Relaxed structures from a DFT study of interstitial H near the interface of amorphous Al2O3 on amorphous InGaZn4O7

They can include metastable forms and reference structures, such as a clean host or a free molecule. Learned potentials proposed many of the starting structures, and made any amorphous part.

A periodic cell (Al52Ga11HIn11O155Zn44, charge +1), relaxed in r2SCAN:
274
Lattice="11 0 0 0 11 0 0 0 25.5228" pbc="T T T"
O 2.184 0.33 0.016
Al 3.626 1.36 0.063
Zn 3.58 4.396 0.066
Zn 0.553 1.327 0.216
O 5.529 3.896 0.185
O 8.565 7.763 0.184
Al 10.685 4.586 0.367
Zn 2.259 6.962 0.372
Zn 5.09 8.651 0.402
Ga 6.65 0.511 0.522
Zn 10.52 7.913 0.46
O 7.005 9.74 0.599
In 7.564 5.824 0.674
O 3.208 8.843 0.801
Zn 8.627 2.315 1.435
O 6.019 7.206 1.443
O 2.999 5.605 1.452
O 3.961 1.886 1.718
O 10.428 1.559 1.848
O 6.883 1.374 2.132
O 7.763 3.988 2.077
O 0.876 7.605 2.089
In 7.751 8.456 2.135
O 10.854 4.478 2.158
In 5.706 3.196 2.285
Zn 4.473 6.518 2.388
Zn 1.361 5.705 2.584
O 8.709 6.606 2.575
Zn 2.364 8.893 2.637
Zn 10.724 10.895 2.804
O 9.547 9.361 2.972
O 1.68 10.679 3.05
Ga 3.058 0.952 3.055
Zn 0.347 2.777 3.171
O 4.885 4.878 3.336
Zn 10.489 7.673 3.519
In 8.956 4.819 3.64
O 3.805 7.906 3.623
O 6.964 9.575 3.681
Zn 6.339 0.601 3.838
O 2.169 2.429 3.816
O 4.425 10.97 3.797
O 5.466 2.494 4.406
O 1.961 5.461 4.446
Zn 5.248 8.977 4.439
Ga 8.671 10.008 4.623
O 10.21 3.365 4.715
In 3.44 3.846 4.671
O 10.305 0.158 4.801
Zn 5.747 5.773 4.837
O 0.954 8.377 4.824
O 9.963 6.314 5.048
Zn 2.627 7.286 5.073
Zn 1.069 10.332 5.188
O 7.572 5.016 5.272
O 7.685 0.437 5.358
O 6.379 7.396 5.578
Zn 4.35 0.596 5.655
In 0.39 4.829 5.744
O 8.941 8.649 5.848
Zn 9.452 1.586 5.887
Ga 8.152 6.859 5.918
O 2.497 0.279 6.141
O 4.665 4.67 6.101
In 6.471 3.261 6.165
O 5.02 9.774 6.213
O 1.86 3.589 6.644
In 10.803 7.973 6.577
O 3.306 7.701 6.823
Zn 6.648 10.779 6.888
O 5.449 1.466 7.046
Zn 1.543 1.662 6.966
O 8.231 2.487 7.125
Zn 5.393 8.142 7.233
Zn 2.934 9.614 7.322
O 0.604 6.181 7.414
O 0.859 9.514 7.42
O 10.741 1.493 7.561
O 8.727 6.844 7.746
Zn 4.705 5.124 7.982
O 6.272 4.034 8.216
Zn 2.38 6.8 8.216
O 6.749 9.572 8.389
Zn 4.253 1.18 8.543
Zn 9.733 2.867 8.497
Ga 2.009 3.83 8.5
O 5.618 6.76 8.553
Zn 0.093 10.843 8.575
Zn 6.997 2.309 8.724
Zn 7.316 5.617 8.831
O 2.595 2.118 8.882
Zn 10.27 5.741 8.89
O 3.863 10.3 8.92
O 3.137 5.116 9.129
In 8.328 8.467 9.141
O 8.835 4.468 9.321
O 0.417 4.007 9.379
O 9.523 10.119 9.602
O 5.723 1.362 9.893
O 2.389 7.701 9.857
Zn 5.657 10.185 10.026
O 8.581 2.02 10.057
O 10.45 7.156 10.207
O 1.135 10.988 10.233
Zn 5.539 7.291 10.404
O 7.552 7.032 10.454
Ga 8.507 0.309 10.697
In 2.827 9.6 10.658
In 2.174 1.688 10.951
Ga 8.456 3.683 11.009
Ga 1.083 7.253 11.036
Zn 3.468 5.11 11.196
O 7.183 10.234 11.244
Zn 0.464 4.373 11.317
O 4.743 8.826 11.27
Zn 10.747 9.952 11.301
Ga 5.444 2.426 11.352
O 6.66 3.85 11.351
O 3.748 3.185 11.531
Zn 9.061 6.966 11.712
O 3.433 0.275 11.812
O 9.652 4.978 11.81
O 4.937 6.136 11.922
O 1.684 5.751 12.011
O 1.175 8.831 11.98
O 9.644 0.34 12.148
O 0.718 2.633 12.123
O 9.373 8.635 12.633
Zn 6.425 5.264 12.728
O 5.637 1.52 13.002
Ga 10.231 1.825 12.989
O 8.692 2.922 13.006
Zn 4.671 7.81 12.993
Zn 7.704 9.546 12.977
Al 4.148 0.489 13.382
Ga 9.391 4.695 13.633
Zn 0.034 8.682 13.629
O 8.08 5.993 13.719
Zn 4.274 3.278 13.851
O 2.943 7.479 13.898
Al 1.87 6.029 13.98
Zn 7.075 2.311 14.084
O 0.205 6.825 14.141
O 6.393 8.213 14.108
Zn 1.6 2.648 14.199
O 2.755 4.467 14.183
O 3.266 1.656 14.273
O 6.069 4.129 14.279
O 4.242 9.914 14.311
O 0.161 1.278 14.406
O 10.774 3.998 14.483
O 7.18 10.612 14.572
O 1.254 9.695 14.803
Al 2.826 8.892 14.934
Al 7.608 7.196 14.991
Al 5.795 9.701 15.233
Al 0.357 0.029 15.565
O 7.938 1.887 15.812
O 9.067 7.812 15.833
Al 8.129 0.17 15.91
Al 5.67 4.865 15.884
Al 10.919 6.833 15.907
O 9.691 10.402 15.919
O 1.416 5.706 15.96
O 4.185 5.825 15.99
H 8.073 3.74 16.145
Al 2.988 4.431 16.132
O 1.743 3.155 16.177
O 4.614 3.351 16.189
Al 0.207 4.203 16.199
O 6.769 6.267 16.24
O 5.289 0.175 16.539
O 9.956 5.515 16.579
O 3.118 8.365 16.585
O 6.395 8.896 16.71
O 7.653 3.976 16.988
O 0.303 8.214 17.034
Al 9.721 8.993 16.975
O 0.828 0.506 17.108
Al 4.694 1.802 17.054
O 10.595 3.065 17.365
Al 3.513 6.515 17.512
Al 1.383 2.074 17.556
Al 7.731 2.155 17.617
O 7.668 0.147 17.707
Al 8.63 5.334 17.682
Al 6.418 7.459 17.831
Al 1.872 8.663 17.831
O 3.182 1.544 17.898
O 3.031 4.779 17.939
Al 6.022 10.272 17.974
O 6.052 2.361 18.212
O 5.029 6.553 18.471
O 7.753 6.559 18.582
O 2.386 7.225 18.659
O 9.424 9.457 18.664
O 8.943 1.913 18.911
O 2.193 10.032 18.854
Al 10.324 3.143 19.129
O 5.965 8.838 19.079
Al 3.26 0.396 19.227
O 1.263 2.875 19.158
O 9.196 4.577 19.197
O 5.04 0.147 19.323
Al 9.027 0.17 19.284
Al 2.522 4.176 19.512
Al 5.696 3.115 19.755
O 3.945 3.125 20.132
O 6.451 4.693 20.07
O 1.12 5.298 20.096
Al 5.187 5.937 20.128
Al 9.962 8.524 20.073
Al 8.168 5.617 20.227
O 0.686 8.413 20.161
O 10.669 0.258 20.282
Al 1.986 6.966 20.363
Al 1.187 10.133 20.446
O 9.277 7.024 20.479
O 7.764 10.902 20.543
Al 5.018 8.66 20.584
O 3.562 5.589 20.659
O 2.439 0.417 20.81
Al 6.08 0.358 20.848
O 10.507 3.033 20.984
O 3.289 8.354 20.997
O 5.902 2.077 21.16
O 5.852 7.177 21.205
Al 0.584 4.346 21.452
O 9.48 9.213 21.644
Al 10.757 1.434 21.704
O 5.314 9.994 21.672
Al 4.237 2.646 21.879
O 2.204 3.762 22.083
O 8.373 5.562 22.068
O 1.826 6.649 22.166
Al 9.015 7.322 22.215
Al 8.389 10.514 22.241
O 0.935 10.078 22.376
O 9.238 1.14 22.545
Al 3.283 5.348 22.54
Al 2.352 0.322 22.599
O 3.965 1.151 22.787
O 4.722 4.1 22.829
Al 2.964 8.084 22.773
O 6.841 0.333 23.02
O 1.074 1.621 22.968
O 10.796 4.816 22.988
O 7.621 7.952 23.032
Al 5.965 7.238 23.114
O 4.205 6.845 23.178
O 10.432 7.514 23.284
O 7.556 3.389 23.411
Al 8.97 4.579 23.366
Al 10.611 9.33 23.408
Al 5.074 10.579 23.404
O 3.252 9.857 23.506
Al 7.903 1.672 23.574
Al 0.809 6.368 23.679
Al 1.651 3.274 23.809
O 8.961 9.961 23.91
Al 6.045 4.228 24.017
O 2.283 5.106 24.121
O 5.746 8.884 24.115
O 6.526 5.894 24.231
O 1.927 7.881 24.248
Al 7.7 8.904 24.576
O 3.039 2.747 24.771
Al 2.122 9.581 25.04
O 5.053 0.425 25.102
O 0.403 3.164 25.137
O 9.075 4.732 25.148
O 0.295 9.56 25.116
O 8.027 1.485 25.297
O 0.335 6.155 25.444

A periodic cell (Al52Ga11HIn11O155Zn44, charge +1), relaxed in r2SCAN:
274
Lattice="11 0 0 0 11 0 0 0 25.5228" pbc="T T T"
O 2.178 0.325 0
Al 3.62 1.357 0.047
Zn 3.565 4.395 0.048
Zn 0.55 1.329 0.204
O 5.518 3.9 0.175
O 8.554 7.753 0.181
Al 10.676 4.579 0.355
Zn 2.249 6.963 0.372
Zn 10.512 7.901 0.429
Zn 5.085 8.638 0.391
Ga 6.643 0.501 0.515
O 6.998 9.73 0.595
In 7.551 5.816 0.667
O 3.203 8.839 0.793
Zn 8.618 2.307 1.419
O 2.99 5.598 1.443
O 6.012 7.199 1.442
O 3.952 1.88 1.705
O 10.42 1.552 1.84
O 6.877 1.366 2.123
O 7.756 3.984 2.064
O 10.845 4.468 2.149
O 0.871 7.596 2.083
In 7.744 8.452 2.135
In 5.7 3.19 2.275
Zn 4.462 6.51 2.383
Zn 1.353 5.694 2.578
O 8.704 6.603 2.582
Zn 2.353 8.889 2.625
Zn 10.701 10.894 2.807
Ga 3.049 0.947 3.041
O 9.534 9.354 2.99
O 1.666 10.676 3.043
Zn 0.337 2.77 3.168
O 4.872 4.869 3.329
Zn 10.478 7.659 3.502
In 8.949 4.804 3.632
O 3.792 7.901 3.615
O 6.957 9.572 3.685
Zn 6.331 0.606 3.84
O 2.162 2.421 3.813
O 4.412 10.97 3.795
O 5.478 2.492 4.394
O 1.949 5.448 4.445
Zn 5.24 8.969 4.425
Ga 8.658 9.995 4.645
O 10.204 3.358 4.715
In 3.436 3.835 4.666
O 10.292 0.151 4.815
Zn 5.75 5.744 4.83
O 0.941 8.371 4.819
O 9.954 6.312 5.05
Zn 2.614 7.278 5.062
Zn 1.063 10.325 5.161
O 7.57 4.987 5.269
O 7.676 0.437 5.366
O 6.376 7.375 5.563
Zn 4.315 0.573 5.654
In 0.38 4.817 5.75
Zn 9.442 1.571 5.92
Ga 8.147 6.83 5.907
O 8.92 8.645 5.894
O 2.466 0.256 6.146
O 4.663 4.647 6.1
In 6.464 3.231 6.184
O 5.006 9.755 6.203
In 10.803 7.955 6.572
O 1.843 3.581 6.661
O 3.28 7.686 6.819
Zn 6.615 10.794 6.883
O 5.407 1.461 7.029
Zn 1.537 1.652 6.98
O 8.225 2.472 7.167
Zn 5.351 8.116 7.204
Zn 2.913 9.604 7.341
O 0.582 6.158 7.431
O 0.857 9.47 7.458
O 10.734 1.482 7.591
O 8.711 6.782 7.735
Zn 4.694 5.117 7.973
O 6.259 4.024 8.234
Zn 2.36 6.786 8.219
O 6.718 9.619 8.399
Ga 2 3.82 8.518
O 5.602 6.754 8.531
Zn 4.268 1.181 8.563
Zn 9.741 2.852 8.562
Zn 0.102 10.825 8.581
Zn 7.039 2.346 8.797
O 2.586 2.1 8.876
Zn 7.317 5.579 8.852
Zn 10.259 5.703 8.927
O 3.854 10.302 8.925
In 8.28 8.45 9.017
O 3.135 5.105 9.134
O 0.427 3.986 9.434
O 8.824 4.435 9.404
O 9.506 10.056 9.56
O 5.731 1.387 9.922
O 2.413 7.674 9.869
O 8.621 1.999 10.122
Zn 5.66 10.193 10.053
O 10.482 7.106 10.253
O 1.139 10.947 10.252
O 7.528 7.054 10.38
Zn 5.511 7.257 10.389
Ga 8.524 0.259 10.678
In 2.835 9.585 10.667
In 2.174 1.672 10.939
Ga 1.129 7.193 11.056
Ga 8.484 3.656 11.153
Zn 3.491 5.09 11.203
O 4.749 8.813 11.244
Zn 10.736 9.753 11.206
O 7.163 10.283 11.299
Ga 5.431 2.454 11.378
O 6.673 3.838 11.431
Zn 0.418 4.373 11.38
O 3.726 3.167 11.507
Zn 8.975 6.94 11.649
O 3.5 0.295 11.784
O 9.638 4.935 11.907
O 4.952 6.116 11.952
O 1.195 8.768 12.008
O 9.716 0.158 12.09
O 1.718 5.722 12.078
O 0.705 2.599 12.151
O 9.396 8.566 12.645
Zn 6.475 5.288 12.792
Ga 10.238 1.652 12.884
O 8.624 2.607 13.008
Zn 4.752 7.844 12.98
Zn 7.753 9.569 13.002
O 5.657 1.599 13.112
Al 4.128 0.529 13.386
O 7.946 6.264 13.628
Zn 0.028 8.64 13.654
Zn 9.718 5.593 13.768
O 3.017 7.552 13.876
Zn 4.318 3.257 14.049
Al 2.044 6.079 14.041
Ga 7.129 2.365 14.109
O 6.34 8.371 14.094
O 3.18 1.662 14.239
Zn 1.564 2.669 14.154
O 2.701 4.406 14.231
H 9.668 3.354 14.331
O 6.206 4.031 14.339
O 0.263 6.729 14.262
O 4.234 10.008 14.326
O 0.082 1.364 14.443
O 10.383 3.966 14.589
O 7.225 10.684 14.582
O 1.246 9.712 14.757
Al 2.857 8.963 14.92
Al 7.544 7.355 14.988
Al 5.796 9.798 15.245
Al 0.349 0.043 15.528
O 7.818 1.915 15.787
O 9.044 7.84 15.841
O 9.711 10.442 15.939
Al 8.124 0.201 15.987
Al 5.916 4.796 16.047
O 4.339 5.683 15.997
O 1.829 6 15.995
O 4.572 3.238 16.138
Al 0.232 6.781 16.096
Al 2.995 4.412 16.151
O 6.77 6.415 16.227
O 1.497 3.259 16.253
Al 10.832 3.915 16.308
O 5.338 0.185 16.548
O 3.173 8.451 16.565
O 6.384 8.927 16.687
O 10.18 5.531 16.761
O 0.92 0.553 17.024
O 7.427 4.204 16.975
O 0.359 8.282 17.042
Al 9.726 8.993 16.967
Al 4.84 1.797 17.115
O 9.85 2.93 17.284
Al 3.497 6.484 17.405
Al 1.622 1.999 17.546
Al 7.962 2.573 17.537
Al 8.569 5.396 17.61
O 7.738 0.018 17.73
Al 6.401 7.473 17.79
Al 1.947 8.698 17.832
O 3.288 1.55 17.949
O 3.059 4.721 17.936
Al 6.08 10.262 17.98
O 6.167 2.378 18.196
O 5.007 6.558 18.427
O 7.759 6.625 18.589
O 2.405 7.215 18.61
O 9.479 9.438 18.672
O 1.077 2.954 18.921
O 2.228 10.071 18.851
O 8.774 1.907 19.099
O 5.944 8.832 19.064
Al 8.934 0.146 19.25
Al 10.178 3.079 19.151
O 9.14 4.58 19.154
O 5.103 0.167 19.329
Al 3.341 0.373 19.279
Al 2.51 4.197 19.508
Al 5.738 3.107 19.73
O 3.937 3.101 20.114
O 6.437 4.704 20.068
O 1.119 5.305 20.069
Al 5.176 5.943 20.077
O 0.726 8.426 20.145
Al 9.997 8.512 20.073
Al 8.15 5.644 20.193
O 10.674 0.268 20.266
Al 2.008 6.976 20.33
Al 1.181 10.159 20.433
O 9.33 7.002 20.483
O 3.554 5.581 20.63
Al 5.027 8.652 20.573
O 7.754 10.801 20.564
O 2.446 0.441 20.809
Al 6.11 0.353 20.882
O 10.529 3.034 20.967
O 3.297 8.343 20.977
O 5.914 2.08 21.157
O 5.849 7.167 21.185
Al 0.557 4.383 21.436
Al 10.744 1.43 21.69
O 9.525 9.197 21.657
O 5.286 9.992 21.664
Al 4.265 2.633 21.859
O 2.172 3.775 22.048
O 8.351 5.567 22.052
O 1.819 6.648 22.143
Al 9.025 7.311 22.209
Al 8.4 10.483 22.241
O 0.946 10.08 22.369
O 9.229 1.129 22.532
Al 3.275 5.341 22.514
Al 2.349 0.327 22.6
O 3.965 1.152 22.785
O 4.707 4.092 22.818
Al 2.962 8.076 22.755
O 6.83 0.326 22.996
O 1.066 1.621 22.955
O 10.773 4.828 22.976
O 7.621 7.959 23.008
Al 5.966 7.228 23.087
O 4.202 6.836 23.156
O 10.429 7.504 23.299
O 7.545 3.385 23.403
Al 8.946 4.588 23.355
Al 10.613 9.322 23.389
Al 5.064 10.567 23.397
O 3.251 9.851 23.499
Al 7.893 1.665 23.556
Al 0.812 6.362 23.67
Al 1.641 3.269 23.783
O 8.959 9.953 23.912
Al 6.033 4.226 24.004
O 2.273 5.097 24.097
O 5.746 8.873 24.107
O 6.525 5.891 24.215
O 1.932 7.87 24.237
Al 7.694 8.893 24.568
O 3.024 2.743 24.759
Al 2.119 9.573 25.026
O 5.046 0.416 25.094
O 0.392 3.161 25.118
O 9.065 4.733 25.139
O 0.295 9.549 25.102
O 8.014 1.477 25.281
O 0.338 6.144 25.438

A periodic cell (Al52Ga11HIn11O155Zn44, charge +1), relaxed in r2SCAN:
274
Lattice="11 0 0 0 11 0 0 0 25.5228" pbc="T T T"
O 2.186 0.328 0.003
Al 3.628 1.36 0.05
Zn 3.564 4.391 0.05
Zn 0.557 1.327 0.212
O 5.514 3.886 0.176
O 8.567 7.764 0.184
Al 10.688 4.575 0.354
Zn 2.256 6.97 0.378
Zn 10.523 7.904 0.436
Zn 5.094 8.645 0.394
Ga 6.65 0.509 0.517
O 7.01 9.739 0.593
In 7.566 5.824 0.673
O 3.212 8.844 0.796
Zn 8.624 2.312 1.424
O 2.995 5.599 1.443
O 6.018 7.205 1.444
O 3.954 1.881 1.708
O 10.425 1.554 1.842
O 6.88 1.37 2.127
O 7.757 3.987 2.067
O 10.854 4.467 2.146
O 0.876 7.599 2.083
In 7.75 8.457 2.135
In 5.7 3.193 2.279
Zn 4.468 6.513 2.382
Zn 1.358 5.695 2.578
O 8.707 6.603 2.577
Zn 2.359 8.893 2.631
Zn 10.706 10.895 2.811
Ga 3.051 0.948 3.045
O 9.538 9.355 2.99
O 1.669 10.677 3.046
Zn 0.339 2.773 3.171
O 4.873 4.872 3.331
Zn 10.483 7.662 3.507
In 8.948 4.81 3.637
O 3.795 7.9 3.619
O 6.957 9.571 3.684
Zn 6.331 0.604 3.84
O 2.163 2.423 3.813
O 4.414 10.969 3.796
O 5.471 2.492 4.399
O 1.948 5.452 4.446
Zn 5.242 8.968 4.434
Ga 8.658 9.996 4.643
O 10.203 3.362 4.713
In 3.432 3.839 4.667
O 10.29 0.153 4.814
Zn 5.741 5.756 4.835
O 0.942 8.372 4.82
O 9.953 6.313 5.048
Zn 2.616 7.279 5.068
Zn 1.06 10.326 5.176
O 7.564 5 5.269
O 7.67 0.431 5.37
O 6.369 7.383 5.575
Zn 4.32 0.58 5.655
In 0.378 4.821 5.751
Zn 9.435 1.575 5.912
Ga 8.142 6.836 5.914
O 8.921 8.643 5.884
O 2.47 0.266 6.147
O 4.656 4.657 6.101
In 6.456 3.242 6.18
O 4.996 9.757 6.209
In 10.799 7.959 6.574
O 1.844 3.584 6.658
O 3.278 7.686 6.826
Zn 6.613 10.786 6.89
O 5.411 1.46 7.04
Zn 1.529 1.657 6.973
O 8.215 2.48 7.149
Zn 5.356 8.122 7.223
Zn 2.918 9.607 7.334
O 0.577 6.165 7.431
O 0.855 9.484 7.443
O 10.726 1.49 7.579
O 8.704 6.794 7.741
Zn 4.68 5.117 7.979
O 6.246 4.024 8.227
Zn 2.357 6.785 8.224
O 6.707 9.594 8.397
Zn 9.719 2.861 8.54
Ga 1.989 3.818 8.516
O 5.586 6.752 8.55
Zn 4.249 1.181 8.562
Zn 0.093 10.835 8.57
Zn 7.009 2.334 8.776
O 2.574 2.102 8.886
Zn 7.296 5.585 8.861
Zn 10.237 5.712 8.918
O 3.853 10.296 8.93
O 3.122 5.099 9.143
In 8.278 8.446 9.052
O 0.403 3.987 9.406
O 8.805 4.442 9.388
O 9.495 10.071 9.55
O 5.707 1.386 9.922
O 2.401 7.666 9.878
O 8.589 2.002 10.085
Zn 5.644 10.19 10.051
O 1.14 10.952 10.236
O 10.457 7.109 10.252
O 7.514 7.049 10.404
Zn 5.498 7.264 10.407
Ga 8.517 0.274 10.674
In 2.825 9.585 10.668
In 2.162 1.672 10.954
Ga 8.45 3.649 11.126
Ga 1.103 7.196 11.055
Zn 3.469 5.085 11.213
Zn 10.728 9.786 11.191
Zn 0.39 4.362 11.344
O 4.731 8.813 11.273
O 7.147 10.303 11.286
Ga 5.42 2.449 11.378
O 6.64 3.854 11.408
O 3.717 3.165 11.529
Zn 8.97 6.936 11.684
O 3.483 0.291 11.802
O 9.614 4.921 11.883
O 4.923 6.119 11.964
O 1.182 8.781 11.99
O 9.727 0.206 12.066
O 1.679 5.705 12.064
O 0.702 2.616 12.155
O 9.357 8.616 12.6
Zn 6.461 5.299 12.775
Ga 10.213 1.706 12.884
O 8.585 2.623 12.948
Zn 4.687 7.818 13.006
Zn 7.71 9.581 12.987
O 5.649 1.609 13.124
Al 4.114 0.517 13.404
O 7.955 6.25 13.625
Zn 10.99 8.683 13.605
Zn 9.645 5.389 13.775
O 2.932 7.487 13.911
Zn 4.309 3.257 14.006
Al 1.914 6.021 14.008
Ga 7.14 2.4 14.096
O 0.154 6.761 14.144
O 6.33 8.362 14.087
Zn 1.555 2.669 14.208
O 2.729 4.419 14.228
O 3.184 1.662 14.26
O 6.194 4.051 14.331
O 4.203 9.976 14.339
O 0.053 1.371 14.437
O 7.2 10.689 14.583
O 10.545 3.968 14.684
O 1.223 9.718 14.739
H 9.968 3.2 14.818
Al 2.811 8.925 14.92
Al 7.55 7.353 14.972
Al 5.782 9.786 15.243
Al 0.339 0.056 15.522
O 7.901 1.94 15.767
O 9.092 7.887 15.78
O 1.418 5.728 15.938
O 9.696 10.475 15.932
Al 8.102 0.211 15.983
Al 5.891 4.815 16.038
O 4.277 5.726 16.01
Al 10.962 6.907 15.956
O 4.618 3.273 16.165
Al 3.028 4.385 16.154
O 6.748 6.438 16.217
O 1.625 3.193 16.264
Al 0.139 4.266 16.393
O 5.356 0.195 16.541
O 3.122 8.367 16.555
O 6.359 8.917 16.688
O 10.04 5.679 16.774
O 0.911 0.528 17.033
O 7.411 4.227 16.957
O 0.337 8.313 17.001
Al 9.714 9.048 16.971
Al 4.878 1.809 17.128
O 10.027 3.177 17.25
Al 1.641 1.968 17.543
Al 8.057 2.644 17.477
Al 3.553 6.493 17.484
Al 8.55 5.382 17.649
O 7.745 10.96 17.719
Al 6.412 7.478 17.803
Al 1.907 8.669 17.826
O 3.318 1.527 17.942
O 3.042 4.76 17.934
Al 6.085 10.258 17.978
O 6.232 2.371 18.195
O 5.041 6.543 18.465
O 7.75 6.627 18.611
O 2.406 7.21 18.625
O 9.491 9.429 18.681
O 2.238 10.046 18.836
O 8.913 1.881 18.922
O 1.151 2.943 18.934
Al 10.252 3.122 19.095
O 5.948 8.829 19.07
Al 8.965 0.141 19.219
O 9.102 4.553 19.186
O 5.12 0.165 19.325
Al 3.355 0.346 19.263
Al 2.527 4.189 19.512
Al 5.773 3.104 19.718
O 3.972 3.115 20.101
O 6.45 4.701 20.095
O 1.123 5.299 20.063
Al 5.193 5.934 20.119
O 0.731 8.416 20.138
Al 10.003 8.498 20.078
Al 8.148 5.642 20.221
O 10.691 0.256 20.267
Al 2.01 6.969 20.34
Al 1.193 10.148 20.428
O 9.343 6.988 20.496
O 7.786 10.852 20.549
O 3.559 5.584 20.637
Al 5.038 8.65 20.583
O 2.465 0.421 20.796
Al 6.128 0.356 20.873
O 10.546 3.033 20.931
O 3.308 8.342 20.983
O 5.939 2.082 21.15
O 5.863 7.17 21.204
Al 0.561 4.379 21.432
Al 10.758 1.437 21.669
O 9.521 9.193 21.651
O 5.311 9.994 21.662
Al 4.294 2.635 21.848
O 2.179 3.778 22.04
O 8.347 5.574 22.074
O 1.824 6.647 22.147
Al 9.03 7.314 22.22
Al 8.424 10.503 22.23
O 0.963 10.066 22.365
O 9.248 1.147 22.529
Al 3.279 5.339 22.52
Al 2.365 0.323 22.587
O 3.983 1.152 22.766
O 4.718 4.094 22.816
Al 2.97 8.079 22.759
O 1.081 1.618 22.934
O 6.851 0.33 22.992
O 10.774 4.822 22.971
O 7.631 7.956 23.026
Al 5.974 7.231 23.107
O 4.208 6.835 23.162
O 10.44 7.507 23.3
O 7.551 3.386 23.41
Al 8.951 4.588 23.364
Al 10.628 9.324 23.393
Al 5.079 10.572 23.394
O 3.264 9.856 23.498
Al 7.909 1.669 23.56
Al 0.819 6.361 23.673
Al 1.65 3.261 23.774
O 8.976 9.963 23.904
Al 6.037 4.225 24.013
O 2.276 5.092 24.095
O 5.752 8.88 24.109
O 6.525 5.89 24.234
O 1.942 7.872 24.24
Al 7.71 8.906 24.57
O 3.033 2.739 24.75
Al 2.13 9.578 25.028
O 5.057 0.426 25.089
O 0.4 3.156 25.111
O 9.075 4.733 25.145
O 0.306 9.553 25.104
O 8.026 1.479 25.286
O 0.346 6.143 25.438
